Relaxed structures: Fm-3m Pt(110) on Pm-3m LaPb3(110)

3 cells of Pt(110) on 1 of LaPb3(110), with [1-1-2] along [001]; the film is strained by +2.1% and +2.1% in the plane and −2.0% along its normal. The learned potential PET-MAD placed the film on the substrate, for up to three pairs of terminations. DFT then relaxed up to 6 Å on each side of the interface, with the rest of the substrate held and the rest of the film rigid, and the same atoms of each slab alone.

The interface (4 La, 12 Pb and 27 Pt atoms), relaxed in r2SCAN+rVV10:
43
Lattice="4.921 0 0 0 6.9593 0 0 0 38.4" pbc="T T F"
Pb 2.451 1.826 6.652
Pb 4.913 0.043 7.701
La 4.917 3.52 8.298
Pb 2.464 1.577 9.792
Pb 2.458 5.215 9.865
La 4.918 0.023 11.585
Pb 0 3.503 11.625
Pb 2.461 1.74 13.297
Pb 2.461 5.22 13.297
La 0.014 3.496 15.007
Pb 0.008 0.035 15.112
Pb 2.492 5.267 16.696
Pb 2.455 1.664 16.775
Pb 0.01 3.33 18.434
La 4.812 0.114 19.156
Pb 2.518 4.649 19.764
Pt 3.697 2.304 20.852
Pt 2.062 0.148 21.016
Pt 0.16 4.686 21.065
Pt 4.51 0.103 22.329
Pt 1.209 2.394 22.304
Pt 2.745 4.752 22.503
Pt 3.657 2.417 23.703
Pt 2.007 0.132 23.779
Pt 0.32 4.761 23.784
Pt 4.439 0.128 25.111
Pt 1.176 2.429 25.083
Pt 2.8 4.738 25.154
Pt 1.972 0.099 26.491
Pt 3.613 2.419 26.491
Pt 0.332 4.739 26.491
Pt 4.435 0.101 27.823
Pt 1.154 2.421 27.823
Pt 2.794 4.741 27.823
Pt 1.977 0.102 29.158
Pt 3.617 2.422 29.158
Pt 0.337 4.742 29.158
Pt 4.444 0.1 30.67
Pt 1.163 2.42 30.67
Pt 2.804 4.74 30.67
Pt 1.986 0.101 31.769
Pt 3.626 2.421 31.769
Pt 0.345 4.741 31.769

The slab of Pm-3m LaPb3(110) alone (4 La and 12 Pb atoms), relaxed in r2SCAN+rVV10:
16
Lattice="4.921 0 0 0 6.9593 0 0 0 26.88" pbc="T T F"
Pb 2.451 1.826 6.786
Pb 4.913 0.043 7.835
La 4.917 3.52 8.431
Pb 2.464 1.577 9.925
Pb 2.458 5.215 9.998
La 4.918 0.023 11.718
Pb 0 3.503 11.759
Pb 2.461 1.74 13.431
Pb 2.461 5.22 13.431
Pb 0 0.049 15.129
La 0 3.522 15.144
Pb 2.46 1.729 16.847
Pb 2.46 5.137 16.917
La 4.92 0.041 18.502
Pb 4.918 3.405 19.029
Pb 2.458 5.09 20.057

The strained slab of Fm-3m Pt(110) alone (27 Pt atoms), relaxed in r2SCAN+rVV10:
27
Lattice="4.921 0 0 0 6.9593 0 0 0 24" pbc="T T F"
Pt 2.089 0.202 6.727
Pt 3.728 2.521 6.727
Pt 0.448 4.841 6.727
Pt 4.533 0.186 7.798
Pt 1.251 2.506 7.799
Pt 2.892 4.826 7.798
Pt 2.012 0.12 9.348
Pt 3.653 2.439 9.349
Pt 0.372 4.76 9.348
Pt 4.461 0.109 10.621
Pt 1.18 2.43 10.621
Pt 2.82 4.749 10.621
Pt 2 0.12 12.014
Pt 3.64 2.44 12.014
Pt 0.359 4.759 12.014
Pt 4.462 0.122 13.345
Pt 1.181 2.441 13.345
Pt 2.821 4.761 13.345
Pt 2.004 0.123 14.68
Pt 3.644 2.443 14.68
Pt 0.364 4.762 14.68
Pt 4.471 0.121 16.193
Pt 1.19 2.44 16.193
Pt 2.831 4.76 16.193
Pt 2.013 0.121 17.292
Pt 3.653 2.441 17.292
Pt 0.372 4.761 17.292

The interface (4 La, 12 Pb and 27 Pt atoms), relaxed in r2SCAN+rVV10:
43
Lattice="4.921 0 0 0 6.9593 0 0 0 38.4" pbc="T T F"
Pb 2.459 1.65 6.733
Pb 2.462 5.309 6.748
Pb 0 0.004 8.17
La 4.92 3.485 8.51
Pb 2.465 1.726 10.124
Pb 2.463 5.241 10.127
La 0 0 11.877
Pb 0 3.48 11.877
Pb 2.461 1.74 13.617
Pb 2.461 5.22 13.617
La 4.91 3.468 15.317
Pb 4.882 0.01 15.41
Pb 2.48 5.228 16.971
Pb 2.437 1.601 17.061
La 0.216 6.568 19.22
Pb 3.182 3.518 19.568
Pt 4.006 1.328 21.035
Pt 0.728 3.703 20.965
Pt 2.426 5.973 20.979
Pt 1.542 1.337 22.264
Pt 4.864 5.975 22.316
Pt 3.195 3.678 22.41
Pt 4.02 1.339 23.75
Pt 0.743 3.664 23.732
Pt 2.387 6.005 23.742
Pt 1.564 1.346 25.059
Pt 3.202 3.666 25.108
Pt 4.841 5.99 25.084
Pt 4.019 1.344 26.465
Pt 0.738 3.664 26.465
Pt 2.379 5.984 26.465
Pt 1.56 1.346 27.796
Pt 3.201 3.666 27.796
Pt 4.841 5.986 27.796
Pt 4.024 1.347 29.131
Pt 0.743 3.667 29.131
Pt 2.383 5.987 29.131
Pt 1.569 1.345 30.643
Pt 3.21 3.665 30.643
Pt 4.85 5.984 30.643
Pt 4.032 1.346 31.742
Pt 0.752 3.666 31.742
Pt 2.392 5.985 31.742

The slab of Pm-3m LaPb3(110) alone (4 La and 12 Pb atoms), relaxed in r2SCAN+rVV10:
16
Lattice="4.921 0 0 0 6.9593 0 0 0 25.6" pbc="T T F"
Pb 2.459 1.65 6.687
Pb 2.462 5.309 6.702
Pb 0 0.004 8.124
La 4.92 3.485 8.464
Pb 2.465 1.726 10.078
Pb 2.463 5.241 10.081
La 0 0 11.831
Pb 0 3.48 11.831
Pb 2.461 1.74 13.571
Pb 2.461 5.22 13.571
Pb 0.005 6.958 15.191
La 4.92 3.477 15.28
Pb 2.461 1.876 17.168
Pb 2.461 5.101 17.155
La 4.919 0.007 18.428
Pb 0.011 3.486 18.89

The interface (4 La, 12 Pb and 27 Pt atoms), relaxed in r2SCAN+rVV10:
43
Lattice="4.921 0 0 0 6.9593 0 0 0 38.4" pbc="T T F"
Pb 0.01 3.49 6.78
La 4.917 0.012 7.321
Pb 2.457 1.898 8.508
Pb 2.459 5.082 8.515
La 4.915 3.482 10.422
Pb 0.006 0.003 10.536
Pb 2.461 1.74 12.116
Pb 2.461 5.22 12.116
La 0 0 13.856
Pb 0 3.48 13.856
Pb 2.495 1.688 15.643
Pb 2.425 5.271 15.645
La 4.919 3.48 17.264
Pb 0.003 0.002 17.427
Pb 1.802 1.96 19.372
Pb 3.127 5.014 19.373
Pt 4.178 2.322 20.787
Pt 0.749 4.647 20.788
Pt 2.462 0.007 21.022
Pt 0.002 0.006 22.201
Pt 1.656 2.354 22.247
Pt 3.27 4.617 22.248
Pt 4.115 2.316 23.6
Pt 0.809 4.655 23.6
Pt 2.461 0.006 23.663
Pt 4.92 0.005 24.962
Pt 1.644 2.33 24.971
Pt 3.277 4.639 24.97
Pt 2.46 0.005 26.345
Pt 4.101 2.325 26.345
Pt 0.82 4.645 26.345
Pt 0.002 0.007 27.676
Pt 1.642 2.327 27.676
Pt 3.282 4.647 27.676
Pt 2.465 0.009 29.011
Pt 4.105 2.328 29.011
Pt 0.825 4.648 29.011
Pt 0.011 0.006 30.523
Pt 1.651 2.326 30.523
Pt 3.291 4.646 30.523
Pt 2.473 0.007 31.622
Pt 4.114 2.327 31.622
Pt 0.833 4.647 31.622

The slab of Pm-3m LaPb3(110) alone (4 La and 12 Pb atoms), relaxed in r2SCAN+rVV10:
16
Lattice="4.921 0 0 0 6.9593 0 0 0 25.6" pbc="T T F"
Pb 0.01 3.49 6.689
La 4.917 0.012 7.231
Pb 2.457 1.898 8.418
Pb 2.459 5.082 8.424
La 4.915 3.482 10.332
Pb 0.006 0.003 10.445
Pb 2.461 1.74 12.026
Pb 2.461 5.22 12.026
La 0 0 13.766
Pb 0 3.48 13.766
Pb 2.463 1.72 15.504
Pb 2.463 5.241 15.502
La 0 3.482 17.125
Pb 4.916 0.004 17.471
Pb 2.454 1.661 18.911
Pb 2.455 5.305 18.894
